Relaxed point defects in P2AsB3 (Cmc21)

Each is one defect in a periodic cell, named by the atoms that it adds and removes. Nearby atoms may have rearranged, and its site needn't be the most stable one. Unless it was free, the lattice is the bulk crystal's, which may come from another functional.

One interstitial P atom (As12B36P25, charge +2, atomic moments summing to 0.5 μB), loosely relaxed in r2SCAN+rVV10:
73
Lattice="-9.7268 0 0 -4.8634 -8.4238 0 0 0 10.7585" pbc="T T T"
P -12.958 -6.563 0.003
As -9.727 -6.568 0.007
As -4.863 -3.773 0.016
As -9.716 -0.95 0.009
P -6.515 -0.922 0.005
P -3.227 -0.914 0.001
B -12.909 -6.53 1.979
B -6.547 -6.512 1.957
B -11.415 -3.705 1.976
B -8.046 -3.706 1.967
B -6.563 -0.892 1.981
B -3.178 -0.895 1.98
B -9.731 -6.63 2.066
B -4.863 -3.825 2.081
B -9.722 -1.013 2.072
P -8.087 -7.478 2.65
P -11.359 -7.497 2.678
As -4.869 -7.473 2.688
As -9.724 -4.667 2.68
P -6.507 -4.694 2.659
P -3.222 -4.697 2.663
P -8.09 -1.881 2.674
P -1.627 -1.878 2.664
As -4.872 -1.849 2.676
B -8.034 -7.477 4.612
B -6.603 -4.744 4.63
B -3.173 -4.736 4.644
B -1.663 -1.885 4.645
B -11.409 -7.514 4.657
B -9.703 -4.612 4.743
B -8.037 -1.912 4.653
B -4.882 -1.769 4.743
B -4.869 -7.405 4.751
P -6.507 -6.546 5.347
P -11.332 -3.752 5.316
As -4.918 -3.787 5.295
P -6.514 -0.919 5.35
P -3.228 -0.856 5.293
P -12.963 -6.551 5.361
As -9.724 -6.566 5.371
P -8.099 -3.732 5.356
As -9.714 -0.941 5.37
P -3.271 -2.755 6.827
B -12.915 -6.577 7.342
B -6.546 -6.52 7.332
B -8.029 -3.704 7.337
B -6.6 -0.877 7.321
B -3.15 -0.835 7.32
B -9.726 -6.643 7.436
B -11.394 -3.757 7.387
B -9.689 -0.995 7.431
B -4.851 -3.871 7.461
P -11.355 -7.502 8.066
P -8.082 -7.453 8.078
As -4.869 -7.48 8.074
P -3.207 -4.828 8.133
As -9.666 -4.691 8.092
P -6.528 -4.711 8.064
P -8.092 -1.883 8.059
P -1.533 -1.847 8.123
As -4.991 -1.809 8.167
B -11.407 -7.524 10.047
B -6.549 -4.716 10.044
B -8.036 -1.912 10.04
B -8.036 -7.517 10.05
B -4.864 -7.414 10.137
B -3.17 -4.742 10.09
B -9.72 -4.606 10.149
B -1.685 -1.907 10.079
B -4.865 -1.793 10.206
P -6.493 -6.544 10.742
P -8.093 -3.731 10.747
P -11.36 -3.745 10.753

One interstitial P atom (As12B36P25, charge -2, atomic moments summing to 0.4 μB), loosely relaxed in r2SCAN+rVV10:
73
Lattice="-9.7268 0 0 -4.8634 -8.4238 0 0 0 10.7585" pbc="T T T"
As -4.846 -3.737 0.027
P -6.571 -0.866 0.111
B -6.546 -6.508 1.928
B -11.404 -3.703 1.919
B -8.029 -3.701 1.94
B -3.168 -0.9 1.949
B -9.717 -6.637 2.041
B -12.895 -6.51 1.958
B -6.603 -0.861 2.046
B -4.849 -3.835 2.084
B -9.723 -1.008 2.06
P -8.07 -7.49 2.638
P -6.495 -4.701 2.648
P -1.618 -1.887 2.647
P -11.352 -7.48 2.698
As -4.859 -7.462 2.676
As -9.714 -4.666 2.659
P -3.197 -4.69 2.653
P -8.099 -1.884 2.695
As -4.868 -1.845 2.697
B -8.001 -7.524 4.602
B -6.546 -4.74 4.615
B -3.125 -4.743 4.625
B -1.647 -1.92 4.619
B -11.382 -7.534 4.669
B -4.84 -7.408 4.746
B -9.707 -4.608 4.735
B -8.014 -1.927 4.664
B -4.822 -1.806 4.776
P -6.487 -6.551 5.345
As -4.835 -3.818 5.295
P -11.343 -3.741 5.34
P -3.171 -0.909 5.298
P -12.926 -6.56 5.365
As -9.695 -6.582 5.366
P -8.075 -3.746 5.352
As -9.701 -0.951 5.365
P -6.47 -0.95 5.381
B -2.966 -0.85 7.208
B -12.856 -6.587 7.343
B -6.56 -6.519 7.33
B -4.735 -4.06 7.27
B -11.362 -3.731 7.313
B -8.007 -3.704 7.333
B -6.661 -0.844 7.327
B -9.697 -6.679 7.436
B -9.693 -0.992 7.414
P -3.756 -2.425 7.833
P -8.054 -7.539 8.022
As -4.845 -7.473 8.04
P -3.146 -4.81 8.004
As -9.671 -4.695 8.032
P -6.444 -4.689 8.013
P -1.508 -1.871 8.014
P -8.143 -1.848 8.026
P -11.335 -7.524 8.05
As -5.679 -2.058 8.55
B -11.411 -7.506 10.047
B -8.021 -7.523 10.003
B -6.518 -4.7 10.004
B -3.167 -4.709 9.993
B -8.049 -1.887 10.028
B -1.69 -1.891 9.98
B -4.855 -7.403 10.115
B -9.709 -4.593 10.099
B -4.954 -1.699 10.369
As -9.716 -6.557 10.73
P -12.958 -6.52 10.731
P -6.492 -6.533 10.704
P -11.357 -3.724 10.678
P -8.081 -3.721 10.705
P -3.24 -0.909 10.716
As -9.742 -0.943 10.752

One interstitial As atom (As13B36P24, charge +1), loosely relaxed in r2SCAN+rVV10:
73
Lattice="-9.7268 0 0 -4.8634 -8.4238 0 0 0 10.7585" pbc="T T T"
B -12.728 -6.405 1.892
B -11.34 -3.751 1.89
B -9.735 -6.643 2.046
B -6.634 -6.458 1.952
B -4.836 -3.783 2.046
B -8.046 -3.706 1.95
B -9.74 -1.232 1.998
B -6.58 -0.885 1.956
B -3.198 -0.939 1.954
P -3.107 -4.577 2.634
P -1.673 -2.047 2.634
P -11.348 -7.498 2.674
P -8.139 -7.507 2.68
As -9.699 -4.686 2.686
P -6.512 -4.631 2.673
P -8.081 -1.898 2.677
As -4.888 -1.84 2.681
As -4.636 -6.358 2.992
As -5.72 -8.268 3.077
B -3.135 -4.714 4.647
B -1.672 -1.953 4.648
B -11.394 -7.535 4.657
B -8.046 -7.532 4.664
B -6.538 -4.703 4.663
B -8.01 -1.926 4.657
B -4.852 -1.798 4.748
B -9.71 -4.613 4.758
B -4.878 -7.399 4.876
As -9.721 -6.578 5.39
P -12.901 -6.544 5.395
P -6.539 -6.522 5.418
P -11.338 -3.753 5.382
As -4.839 -3.764 5.365
P -8.083 -3.741 5.373
As -9.69 -1.018 5.425
P -6.484 -0.939 5.36
P -3.217 -0.941 5.353
B -6.544 -0.903 7.344
B -3.167 -0.911 7.342
B -12.887 -6.524 7.373
B -6.56 -6.508 7.386
B -4.847 -3.83 7.437
B -11.396 -3.714 7.356
B -8.032 -3.716 7.356
B -9.718 -6.64 7.452
B -9.713 -1.026 7.485
P -3.212 -4.688 8.044
P -11.343 -7.511 8.057
P -8.084 -7.507 8.062
As -4.859 -7.472 8.085
As -9.712 -4.676 8.065
P -6.482 -4.687 8.064
P -8.071 -1.889 8.058
As -4.856 -1.862 8.056
P -1.626 -1.891 8.053
B -11.39 -7.528 10.031
B -8.025 -7.54 10.046
B -6.526 -4.71 10.048
B -3.159 -4.717 10.016
B -8.022 -1.921 10.034
B -1.674 -1.908 10.028
B -9.705 -4.612 10.12
B -4.861 -1.791 10.122
B -4.842 -7.412 10.172
P -12.928 -6.531 10.722
P -6.484 -6.549 10.742
P -11.338 -3.747 10.699
P -8.082 -3.739 10.737
As -4.842 -3.75 10.744
As -9.713 -0.966 10.746
P -6.498 -0.93 10.735
P -3.228 -0.939 10.733
As -9.712 -6.573 10.75

One interstitial As atom (As13B36P24, charge +3), loosely relaxed in r2SCAN+rVV10:
73
Lattice="-9.7268 0 0 -4.8634 -8.4238 0 0 0 10.7585" pbc="T T T"
P -12.998 -8.381 1.412
B -6.601 -6.463 1.918
B -11.405 -3.68 1.944
B -8.047 -3.734 1.927
B -3.168 -0.864 1.944
B -9.691 -6.588 2.029
B -12.883 -6.454 2.03
B -4.863 -3.806 2.041
B -9.731 -1.018 2.047
B -6.494 -0.909 1.968
P -8.089 -7.469 2.669
P -6.491 -4.663 2.674
As -9.731 -4.643 2.682
P -3.216 -4.612 2.701
P -8.074 -1.976 2.728
As -4.803 -1.856 2.716
P -1.664 -1.872 2.684
P -11.261 -7.43 2.756
As -4.987 -7.375 2.795
B -8.036 -7.499 4.648
B -11.403 -7.5 4.708
B -6.544 -4.688 4.654
B -3.17 -4.68 4.67
B -9.726 -4.576 4.744
B -8.029 -1.89 4.69
B -1.683 -1.88 4.66
B -4.863 -7.384 4.832
B -4.853 -1.772 4.765
P -12.949 -6.503 5.38
As -9.71 -6.533 5.379
P -6.517 -6.51 5.37
P -11.354 -3.708 5.355
P -8.093 -3.723 5.36
As -4.865 -3.736 5.373
As -9.726 -0.939 5.382
P -6.487 -0.913 5.365
P -3.226 -0.892 5.358
B -6.563 -6.483 7.345
B -11.407 -3.678 7.326
B -8.043 -3.694 7.34
B -6.547 -0.88 7.338
B -3.177 -0.87 7.335
B -9.718 -6.605 7.438
B -12.902 -6.49 7.363
B -4.867 -3.797 7.428
B -9.723 -0.996 7.442
P -11.343 -7.483 8.019
P -8.088 -7.471 8.038
As -4.877 -7.449 8.031
P -6.493 -4.664 8.037
As -9.73 -4.641 8.048
P -3.223 -4.639 8.011
P -8.083 -1.864 8.023
P -1.639 -1.86 8.023
As -4.856 -1.835 8.038
B -11.328 -7.523 9.99
B -8.041 -7.504 10.017
B -6.543 -4.685 10.014
B -3.174 -4.551 9.97
B -8.028 -1.912 10.006
B -1.74 -1.905 9.995
B -4.941 -7.4 10.087
B -9.736 -4.576 10.11
B -4.824 -1.787 10.1
As -12.955 -6.443 10.642
As -9.785 -0.969 10.646
As -9.701 -6.538 10.732
P -6.528 -6.514 10.709
P -11.358 -3.691 10.72
P -8.098 -3.728 10.713
As -4.871 -3.722 10.738
P -6.446 -0.938 10.664
P -3.233 -0.895 10.724

One interstitial As atom (As13B36P24, charge -1), loosely relaxed in r2SCAN+rVV10:
73
Lattice="-9.7268 0 0 -4.8634 -8.4238 0 0 0 10.7585" pbc="T T T"
P -12.991 -6.566 0.033
As -9.77 -6.601 0.02
As -4.887 -3.791 0.007
B -6.883 -6.516 1.799
B -11.397 -3.74 1.937
B -9.795 -1.257 1.934
B -12.757 -6.435 1.973
B -8.044 -3.748 1.972
B -3.273 -0.966 1.956
B -6.617 -0.914 1.981
B -9.838 -6.659 2.08
B -4.869 -3.87 2.069
As -5.862 -8.101 2.601
P -8.273 -7.52 2.647
P -1.702 -2.009 2.648
P -11.398 -7.515 2.706
P -6.498 -4.787 2.662
As -9.735 -4.689 2.69
P -3.138 -4.635 2.665
P -8.137 -1.906 2.668
As -4.939 -1.909 2.683
As -4.51 -6.552 3.26
B -8.018 -7.546 4.631
B -1.664 -1.923 4.636
B -11.392 -7.532 4.698
B -6.538 -4.759 4.654
B -3.121 -4.712 4.688
B -8.036 -1.927 4.654
B -4.868 -1.817 4.747
B -9.718 -4.619 4.762
B -4.722 -7.37 5.05
P -3.226 -0.947 5.327
As -9.703 -6.588 5.394
P -6.48 -6.573 5.42
P -8.084 -3.757 5.353
As -4.847 -3.787 5.364
P -11.331 -3.727 5.387
As -9.705 -0.955 5.383
P -6.495 -0.946 5.365
P -12.844 -6.516 5.545
B -8.042 -3.73 7.333
B -6.557 -0.916 7.35
B -3.187 -0.927 7.32
B -6.566 -6.535 7.387
B -4.859 -3.855 7.438
B -11.406 -3.715 7.365
B -9.727 -6.651 7.458
B -12.838 -6.506 7.473
B -9.721 -1.034 7.457
P -8.105 -7.53 8.05
P -6.5 -4.704 8.045
P -8.085 -1.908 8.043
P -1.639 -1.894 8.044
P -11.338 -7.527 8.109
As -4.848 -7.48 8.109
As -9.723 -4.683 8.075
P -3.215 -4.683 8.099
As -4.872 -1.885 8.059
B -8.093 -7.572 10.016
B -6.571 -4.734 10.014
B -8.045 -1.952 10.011
B -1.716 -1.94 10.015
B -11.44 -7.555 10.072
B -3.196 -4.741 10.065
B -9.744 -4.634 10.139
B -4.893 -1.826 10.131
B -4.904 -7.44 10.186
P -6.584 -6.564 10.684
P -11.379 -3.766 10.737
P -8.112 -3.764 10.745
As -9.742 -1.021 10.705
P -3.265 -0.963 10.735
P -6.531 -0.96 10.753

One interstitial As atom (As13B36P24, charge -3), loosely relaxed in r2SCAN+rVV10:
73
Lattice="-9.7268 0 0 -4.8634 -8.4238 0 0 0 10.7585" pbc="T T T"
P -11.347 -3.744 0.028
As -9.701 -6.643 0.105
B -12.889 -6.507 1.938
B -6.54 -6.512 1.948
B -4.858 -3.812 2.025
B -11.423 -3.691 1.993
B -8.025 -3.71 1.958
B -9.713 -1.013 2.018
B -6.538 -0.888 1.957
B -3.168 -0.891 1.958
B -9.711 -6.657 2.137
P -6.47 -4.691 2.644
P -3.238 -4.685 2.645
P -8.074 -1.868 2.647
P -11.354 -7.497 2.692
P -8.068 -7.494 2.703
As -4.849 -7.47 2.671
As -9.716 -4.663 2.736
As -4.851 -1.852 2.69
P -1.619 -1.861 2.661
B -6.499 -4.705 4.588
B -3.212 -4.702 4.596
B -7.993 -1.875 4.613
B -1.679 -1.863 4.63
B -11.393 -7.483 4.675
B -8.031 -7.502 4.681
B -4.854 -7.41 4.747
B -4.843 -1.772 4.767
B -9.714 -4.508 4.856
P -12.954 -6.514 5.35
P -6.492 -6.518 5.347
P -11.481 -3.671 5.326
P -7.964 -3.686 5.292
As -9.717 -6.504 5.432
As -4.845 -3.75 5.38
As -9.706 -0.955 5.374
P -6.475 -0.893 5.361
P -3.217 -0.906 5.39
B -2.254 -3.387 7.089
B -7.703 -3.51 7.188
B -12.882 -6.486 7.333
B -6.567 -6.473 7.338
B -6.514 -0.858 7.332
As -9.673 -3.448 7.383
B -9.723 -0.996 7.441
B -3.212 -0.833 7.359
B -9.72 -6.753 7.47
B -4.882 -3.85 7.453
P -11.355 -7.545 8.038
As -4.85 -7.423 8.03
P -6.511 -4.664 8.037
P -3.237 -4.661 8.028
P -7.983 -1.799 8.024
As -4.861 -1.847 8.038
P -1.713 -1.804 8.018
P -8.073 -7.466 8.058
As -10.322 -5.203 8.531
B -11.401 -7.547 10.028
B -8.01 -7.532 10.038
B -6.542 -4.714 10.013
B -3.148 -4.706 10.011
B -8.007 -1.934 9.994
B -1.67 -1.931 10.004
B -4.848 -7.395 10.097
B -4.852 -1.784 10.113
B -9.7 -4.692 10.328
P -12.94 -6.538 10.707
P -6.484 -6.545 10.723
P -8.081 -3.753 10.722
As -4.853 -3.751 10.727
As -9.711 -0.961 10.69
P -6.492 -0.946 10.73
P -3.208 -0.938 10.73

One interstitial As atom (As13B36P24, charge +2, atomic moments summing to 0.5 μB), loosely relaxed in r2SCAN+rVV10:
73
Lattice="-9.7268 0 0 -4.8634 -8.4238 0 0 0 10.7585" pbc="T T T"
P -12.999 -8.368 1.699
B -6.621 -6.46 1.917
B -11.409 -3.687 1.936
B -8.052 -3.738 1.929
B -6.455 -0.935 1.947
B -3.163 -0.865 1.934
B -9.677 -6.571 2.029
B -12.867 -6.416 1.994
B -4.86 -3.81 2.034
B -9.768 -1.059 2.018
P -8.096 -7.473 2.666
P -11.235 -7.429 2.75
P -6.493 -4.66 2.669
As -9.727 -4.637 2.68
P -3.213 -4.618 2.695
P -8.069 -1.988 2.726
As -4.791 -1.859 2.699
P -1.671 -1.883 2.677
As -5.035 -7.371 2.8
B -8.038 -7.497 4.648
B -11.397 -7.496 4.693
B -6.544 -4.689 4.652
B -3.172 -4.677 4.664
B -9.723 -4.574 4.744
B -8.032 -1.891 4.68
B -1.689 -1.885 4.651
B -4.872 -7.379 4.822
B -4.85 -1.773 4.753
P -12.948 -6.505 5.366
As -9.712 -6.531 5.379
P -6.519 -6.508 5.376
P -11.354 -3.708 5.353
P -8.09 -3.718 5.362
As -4.865 -3.733 5.369
As -9.731 -0.937 5.371
P -6.488 -0.91 5.354
P -3.225 -0.894 5.353
B -6.561 -6.485 7.348
B -11.407 -3.68 7.322
B -8.042 -3.686 7.341
B -6.546 -0.881 7.332
B -3.176 -0.867 7.328
B -9.721 -6.602 7.434
B -12.901 -6.49 7.352
B -4.869 -3.796 7.423
B -9.726 -0.992 7.433
P -11.345 -7.482 8.023
P -8.092 -7.469 8.039
As -4.874 -7.449 8.04
P -6.497 -4.664 8.037
As -9.727 -4.638 8.049
P -3.225 -4.64 8.007
P -8.086 -1.856 8.031
P -1.64 -1.861 8.018
As -4.852 -1.834 8.033
B -11.334 -7.528 9.993
B -8.042 -7.499 10.017
B -6.547 -4.689 10.014
B -3.176 -4.577 9.963
B -8.031 -1.897 10.015
B -1.72 -1.9 9.987
B -4.93 -7.407 10.095
B -9.732 -4.574 10.11
B -4.834 -1.783 10.093
As -12.948 -6.457 10.657
As -9.708 -6.538 10.728
P -6.521 -6.518 10.707
P -11.364 -3.693 10.707
P -8.096 -3.718 10.712
As -4.867 -3.726 10.727
As -9.776 -0.965 10.669
P -6.448 -0.933 10.681
P -3.227 -0.9 10.711

One interstitial As atom (As13B36P24, charge -2, atomic moments summing to 0.4 μB), loosely relaxed in r2SCAN+rVV10:
73
Lattice="-9.7268 0 0 -4.8634 -8.4238 0 0 0 10.7585" pbc="T T T"
P -11.349 -3.738 0.028
As -9.697 -6.685 0.157
B -12.889 -6.503 1.935
B -6.55 -6.502 1.942
B -4.862 -3.812 2.024
B -11.433 -3.676 1.985
B -8.027 -3.704 1.951
B -9.714 -1.003 2.014
B -6.546 -0.888 1.956
B -3.171 -0.889 1.952
B -9.715 -6.683 2.171
P -6.477 -4.681 2.639
P -3.234 -4.679 2.639
P -8.08 -1.867 2.637
P -1.62 -1.849 2.647
P -11.364 -7.504 2.695
P -8.064 -7.497 2.699
As -4.855 -7.458 2.656
As -9.725 -4.663 2.694
As -4.856 -1.851 2.67
B -6.522 -4.694 4.596
B -3.186 -4.694 4.604
B -8.014 -1.868 4.601
B -1.679 -1.836 4.615
B -11.405 -7.487 4.667
B -8.03 -7.495 4.668
B -4.858 -7.383 4.73
B -4.851 -1.761 4.738
B -9.724 -4.534 4.774
P -12.952 -6.509 5.345
P -6.498 -6.51 5.342
P -11.417 -3.659 5.275
P -8.034 -3.682 5.277
P -6.484 -0.897 5.338
As -9.726 -6.506 5.41
As -4.855 -3.736 5.357
As -9.709 -0.92 5.353
P -3.232 -0.885 5.365
B -11.642 -3.455 7.14
B -7.83 -3.543 7.179
B -12.877 -6.49 7.325
B -6.571 -6.459 7.328
B -6.511 -0.883 7.301
B -3.224 -0.818 7.34
B -9.723 -6.771 7.445
B -4.851 -3.825 7.428
B -9.719 -0.943 7.418
As -9.675 -3.494 7.833
P -11.361 -7.581 8.022
As -4.858 -7.399 8.031
P -6.497 -4.643 8.022
P -3.184 -4.648 8.012
P -7.997 -1.778 8.007
As -4.858 -1.839 8.04
P -1.719 -1.75 8.001
P -8.079 -7.461 8.052
As -10.355 -5.362 8.646
B -11.404 -7.561 10.029
B -8.014 -7.539 10.042
B -6.542 -4.706 10.003
B -3.145 -4.702 10.001
B -8.013 -1.932 9.983
B -1.67 -1.92 9.995
B -4.851 -7.39 10.096
B -4.857 -1.785 10.117
B -9.705 -4.741 10.416
P -12.939 -6.538 10.7
P -6.49 -6.541 10.714
P -8.089 -3.758 10.717
As -4.854 -3.757 10.719
As -9.709 -0.952 10.688
P -6.503 -0.951 10.734
P -3.21 -0.938 10.732

One interstitial B atom (As12B37P24, charge +1), relaxed in r2SCAN+rVV10:
73
Lattice="-9.7268 0 0 -4.8634 -8.4238 0 0 0 10.7585" pbc="T T T"
As -9.722 -6.569 0
As -4.873 -3.768 0.009
As -9.736 -0.961 0.005
B -12.909 -6.531 1.97
B -6.557 -6.521 1.972
B -11.432 -3.712 1.988
B -8.048 -3.714 1.977
B -6.566 -0.893 1.97
B -3.192 -0.917 1.993
B -9.728 -6.637 2.074
B -4.874 -3.834 2.072
B -9.743 -1.027 2.098
P -11.361 -7.501 2.681
P -8.089 -7.502 2.673
As -4.868 -7.474 2.689
As -9.732 -4.668 2.686
P -6.503 -4.699 2.681
P -3.24 -4.704 2.666
P -8.091 -1.883 2.676
As -4.89 -1.865 2.682
P -1.653 -1.898 2.721
B -3.207 -4.741 4.643
B -11.405 -7.52 4.665
B -8.008 -7.516 4.654
B -4.846 -7.389 4.75
B -6.551 -4.721 4.665
B -8.01 -1.909 4.654
B -4.908 -1.815 4.743
B -9.695 -4.591 4.75
B -1.6 -1.865 4.779
P -11.393 -3.839 5.349
As -9.718 -6.569 5.39
P -12.956 -6.542 5.367
P -6.485 -6.546 5.367
As -4.865 -3.765 5.388
P -8.083 -3.723 5.372
As -9.633 -0.899 5.388
P -6.504 -0.927 5.366
P -3.341 -0.918 5.36
B -2.319 -2.27 6.359
B -11.501 -3.736 7.324
B -3.246 -0.937 7.345
B -12.897 -6.517 7.352
B -6.54 -6.522 7.351
B -8.04 -3.695 7.357
B -9.626 -0.956 7.446
B -6.542 -0.892 7.353
B -9.719 -6.626 7.453
B -4.879 -3.833 7.455
P -1.511 -1.815 8.023
P -11.352 -7.495 8.063
P -8.066 -7.501 8.055
As -4.842 -7.448 8.085
P -6.509 -4.699 8.06
P -3.258 -4.711 8.068
As -9.725 -4.636 8.073
P -8.053 -1.871 8.071
As -4.894 -1.874 8.091
B -11.409 -7.522 10.046
B -8.034 -7.538 10.042
B -6.555 -4.72 10.044
B -3.186 -4.731 10.05
B -1.706 -1.92 10.041
B -9.733 -4.597 10.144
B -8.035 -1.914 10.052
B -4.867 -7.413 10.151
B -4.879 -1.8 10.155
P -6.505 -6.549 10.746
P -11.379 -3.745 10.744
P -3.243 -0.937 10.75
P -12.959 -6.551 10.752
P -8.098 -3.736 10.751
P -6.509 -0.925 10.752

One interstitial B atom (As12B37P24, charge +2, atomic moments summing to 0.6 μB), loosely relaxed in r2SCAN+rVV10:
73
Lattice="-9.7268 0 0 -4.8634 -8.4238 0 0 0 10.7585" pbc="T T T"
As -4.87 -3.766 0.009
As -9.727 -0.956 0.011
P -3.249 -0.929 0.001
B -12.912 -6.531 1.972
B -6.555 -6.519 1.971
B -11.431 -3.718 1.992
B -8.048 -3.714 1.975
B -6.567 -0.895 1.969
B -3.198 -0.912 1.996
B -9.731 -6.639 2.069
B -4.873 -3.832 2.071
B -9.74 -1.024 2.099
P -11.365 -7.503 2.674
P -8.09 -7.495 2.665
As -4.871 -7.475 2.689
As -9.729 -4.672 2.676
P -6.502 -4.697 2.676
P -3.243 -4.705 2.665
P -8.093 -1.885 2.673
As -4.893 -1.866 2.678
P -1.655 -1.897 2.696
B -8.01 -7.486 4.644
B -3.203 -4.748 4.642
B -11.414 -7.523 4.656
B -6.541 -4.716 4.659
B -9.671 -4.608 4.741
B -8.028 -1.916 4.651
B -1.651 -1.896 4.735
B -4.908 -1.807 4.739
B -4.861 -7.403 4.752
P -11.36 -3.853 5.32
P -3.337 -0.881 5.329
P -12.96 -6.552 5.369
As -9.731 -6.577 5.386
P -6.483 -6.536 5.371
As -4.861 -3.761 5.39
P -8.071 -3.726 5.372
As -9.67 -0.924 5.396
P -6.513 -0.924 5.365
B -2.308 -2.26 6.364
B -11.466 -3.712 7.328
B -3.215 -0.936 7.342
B -9.725 -6.634 7.446
B -12.893 -6.508 7.353
B -6.54 -6.522 7.351
B -8.04 -3.698 7.353
B -6.535 -0.892 7.35
B -4.879 -3.834 7.457
B -9.638 -0.964 7.457
P -11.354 -7.496 8.064
P -8.072 -7.492 8.057
As -4.845 -7.443 8.093
As -9.715 -4.653 8.073
P -6.511 -4.7 8.068
P -3.252 -4.692 8.076
P -8.05 -1.877 8.073
As -4.884 -1.881 8.098
P -1.514 -1.817 8.088
B -11.412 -7.523 10.046
B -8.035 -7.537 10.044
B -6.553 -4.718 10.049
B -3.185 -4.729 10.054
B -9.736 -4.597 10.144
B -8.036 -1.916 10.052
B -1.706 -1.919 10.087
B -4.867 -7.41 10.156
B -4.878 -1.799 10.158
P -6.504 -6.546 10.747
P -8.097 -3.736 10.749
P -12.958 -6.551 10.754
As -9.727 -6.572 10.753
P -11.377 -3.752 10.755
P -6.511 -0.924 10.751

P in place of one B atom (As12B35P25, charge +2), loosely relaxed in r2SCAN+rVV10:
72
Lattice="-9.7268 0 0 -4.8634 -8.4238 0 0 0 10.7585" pbc="T T T"
P -12.899 -6.518 1.969
B -6.575 -6.493 1.961
B -11.403 -3.684 1.964
B -8.057 -3.717 1.974
B -6.556 -0.934 1.959
B -3.172 -0.9 1.972
B -9.697 -6.627 2.062
B -4.899 -3.809 2.057
B -9.719 -1.044 2.061
P -11.214 -7.604 2.745
P -8.081 -7.497 2.684
As -9.738 -4.668 2.71
P -6.51 -4.685 2.694
P -3.245 -4.515 2.745
P -8.088 -1.893 2.692
As -4.853 -1.851 2.707
P -1.627 -1.878 2.686
As -5.004 -7.549 2.761
B -11.392 -7.533 4.706
B -8.032 -7.527 4.671
B -6.548 -4.71 4.675
B -3.176 -4.699 4.705
B -8.033 -1.914 4.673
B -1.678 -1.902 4.673
B -4.871 -7.411 4.808
B -9.731 -4.601 4.773
B -4.859 -1.791 4.776
As -9.71 -6.562 5.399
P -12.953 -6.539 5.365
P -6.511 -6.534 5.385
As -4.874 -3.751 5.404
P -11.356 -3.726 5.384
P -8.097 -3.734 5.378
As -9.719 -0.963 5.402
P -6.499 -0.942 5.385
P -3.226 -0.924 5.378
B -12.902 -6.517 7.355
B -6.56 -6.506 7.363
B -11.411 -3.698 7.361
B -8.048 -3.713 7.361
B -6.551 -0.908 7.362
B -3.177 -0.902 7.361
B -9.718 -6.63 7.459
B -4.869 -3.819 7.462
B -9.722 -1.021 7.463
P -11.346 -7.506 8.038
P -3.225 -4.676 8.036
P -8.086 -7.498 8.06
As -4.873 -7.474 8.052
As -9.731 -4.665 8.077
P -6.5 -4.686 8.064
P -8.086 -1.885 8.061
As -4.861 -1.855 8.076
P -1.631 -1.88 8.062
B -11.382 -7.541 10.021
B -8.036 -7.531 10.041
B -6.552 -4.709 10.045
B -3.177 -4.688 10.019
B -8.036 -1.918 10.043
B -1.684 -1.901 10.043
B -4.893 -7.425 10.124
B -9.731 -4.6 10.144
B -4.857 -1.789 10.14
P -12.964 -6.546 10.556
P -6.51 -6.537 10.738
P -11.363 -3.73 10.74
P -6.5 -0.94 10.736
P -3.228 -0.924 10.749
As -9.719 -6.566 10.755
As -4.869 -3.753 10.752
P -8.1 -3.736 10.751
As -9.721 -0.96 10.756

P in place of one B atom (As12B35P25, charge +1, atomic moments summing to 0.4 μB), loosely relaxed in r2SCAN+rVV10:
72
Lattice="-9.7268 0 0 -4.8634 -8.4238 0 0 0 10.7585" pbc="T T T"
As -9.721 -6.568 0.006
As -4.863 -3.751 0
P -8.097 -3.736 0
As -9.72 -0.956 0.008
P -12.877 -6.478 1.969
B -6.584 -6.505 1.967
B -11.405 -3.68 1.968
B -8.046 -3.718 1.985
B -6.558 -0.92 1.964
B -3.171 -0.898 1.974
B -9.702 -6.632 2.067
B -4.884 -3.811 2.065
B -9.734 -1.063 2.069
P -11.226 -7.577 2.727
P -8.079 -7.492 2.683
As -9.735 -4.666 2.704
P -6.498 -4.699 2.691
P -3.214 -4.512 2.729
P -8.092 -1.891 2.689
P -1.624 -1.879 2.684
As -4.854 -1.848 2.698
As -5.095 -7.624 2.787
B -11.395 -7.53 4.691
B -8.032 -7.525 4.665
B -6.546 -4.716 4.673
B -3.169 -4.696 4.691
B -8.036 -1.914 4.671
B -1.675 -1.902 4.667
B -4.89 -7.426 4.801
B -9.728 -4.6 4.77
B -4.86 -1.79 4.768
P -12.961 -6.54 5.345
As -9.715 -6.564 5.394
P -6.512 -6.54 5.387
As -4.869 -3.753 5.395
P -11.356 -3.725 5.38
P -8.095 -3.736 5.376
As -9.723 -0.964 5.405
P -6.5 -0.939 5.376
P -3.225 -0.923 5.372
B -12.904 -6.517 7.343
B -6.561 -6.505 7.364
B -11.41 -3.698 7.357
B -8.047 -3.713 7.362
B -6.551 -0.905 7.355
B -3.177 -0.901 7.356
B -9.719 -6.629 7.455
B -4.867 -3.819 7.456
B -9.722 -1.023 7.465
P -11.349 -7.505 8.035
P -3.223 -4.676 8.034
P -8.086 -7.497 8.062
As -4.872 -7.474 8.059
As -9.732 -4.665 8.082
P -6.498 -4.687 8.068
P -8.085 -1.885 8.064
As -4.861 -1.855 8.074
P -1.631 -1.879 8.064
B -11.383 -7.536 10.016
B -8.032 -7.527 10.043
B -3.171 -4.685 10.016
B -8.035 -1.918 10.047
B -1.679 -1.899 10.045
B -4.878 -7.419 10.135
B -6.549 -4.709 10.051
B -4.858 -1.787 10.141
B -9.731 -4.6 10.151
P -12.945 -6.531 10.586
P -6.504 -6.54 10.746
P -11.366 -3.727 10.748
P -6.5 -0.933 10.739
P -3.227 -0.923 10.75
